Relaxed surfaces of MnTi2O6 (P42/mnm)

Miller indices refer to the conventional cell with roughly a = 4.5 Å, c = 8.8 Å. A slab's termination, or an adsorbate's site, needn't be the most stable one. Unless it was free, the lattice is the bulk crystal's, which may come from another functional.

A (110) slab (12 Mn, 72 O and 24 Ti atoms), relaxed in r2SCAN+U with the first 36 atoms held:
108
Lattice="8.8165 0 0 0 12.8203 0 0 0 23.6863" pbc="T T F"
O 1.376 3.198 6.113
O 4.423 3.204 6.144
O 7.446 3.203 6.12
O 1.363 9.613 6.12
O 4.387 9.614 6.144
O 7.433 9.609 6.113
Mn 4.403 0.004 7.224
O 0.01 1.242 7.206
O 2.887 1.23 7.161
O 5.902 1.192 7.161
Ti 5.986 3.207 7.159
O 0.011 5.168 7.203
O 2.889 5.183 7.154
O 5.903 5.22 7.156
Mn 4.406 6.414 7.224
O 2.907 7.603 7.16
O 5.922 7.64 7.162
O 8.799 7.652 7.208
Ti 2.824 9.617 7.16
O 2.906 11.63 7.157
O 5.92 11.593 7.153
O 8.797 11.578 7.203
Ti 3.091 3.207 7.338
Mn 8.808 3.204 7.339
Mn 0.001 9.614 7.34
Ti 5.719 9.617 7.339
Ti 7.33 0.005 7.524
Ti 1.48 6.415 7.526
Ti 7.333 6.403 7.525
Ti 1.477 12.813 7.525
O 1.431 3.207 8.634
O 7.391 3.207 8.598
O 1.418 9.616 8.598
O 7.378 9.618 8.634
O 4.407 3.208 8.682
O 4.403 9.618 8.682
O 4.404 6.408 9.336
O 4.405 12.818 9.335
O 7.386 -0.001 9.351
O 1.423 6.41 9.352
O 7.387 6.404 9.351
O 1.422 12.814 9.351
Ti 1.478 3.202 10.545
Ti 7.331 9.617 10.545
Ti 5.783 0.001 10.593
Mn 8.813 -0.001 10.593
O 8.812 1.888 10.591
O 2.964 1.955 10.596
O 5.845 1.956 10.587
Mn 4.405 3.204 10.593
Ti 7.331 3.206 10.643
O 2.963 4.452 10.6
O 5.845 4.453 10.59
O 8.813 4.519 10.595
Ti 3.027 6.407 10.594
Ti 5.783 6.412 10.593
Mn 8.813 6.409 10.594
O 8.812 8.298 10.592
O 2.964 8.365 10.588
O 5.846 8.366 10.596
Ti 1.478 9.612 10.643
Mn 4.405 9.615 10.593
O 2.963 10.862 10.59
O 5.845 10.862 10.6
O 8.813 10.93 10.595
Ti 3.026 12.817 10.593
O 1.422 0.003 11.835
O 1.422 6.407 11.836
O 7.387 6.411 11.835
O 7.387 12.816 11.835
O 4.404 -0.001 11.851
O 4.405 6.41 11.851
O 4.404 3.203 12.504
O 4.405 9.612 12.504
O 1.418 3.202 12.589
O 7.377 3.202 12.554
O 1.431 9.612 12.553
O 7.391 9.613 12.59
Ti 1.48 0.003 13.662
Ti 1.476 6.399 13.662
Ti 7.33 6.416 13.662
Ti 7.332 12.813 13.661
Mn 0.002 3.201 13.848
Ti 5.718 3.205 13.85
Ti 3.091 9.612 13.85
Mn 8.807 9.613 13.848
Mn 4.406 -0.001 13.962
O 2.907 1.189 14.029
O 5.922 1.227 14.031
O 8.8 1.24 13.981
Ti 2.824 3.203 14.027
O 2.907 5.217 14.024
O 5.921 5.181 14.034
O 8.797 5.166 13.982
Mn 4.403 6.41 13.962
O 0.01 7.65 13.982
O 2.886 7.636 14.032
O 5.901 7.6 14.026
Ti 5.985 9.615 14.027
O 0.01 11.576 13.982
O 2.889 11.59 14.031
O 5.903 11.627 14.025
O 4.386 3.204 15.043
O 4.424 9.613 15.043
O 1.363 3.203 15.067
O 7.433 3.199 15.074
O 1.377 9.609 15.074
O 7.445 9.613 15.068
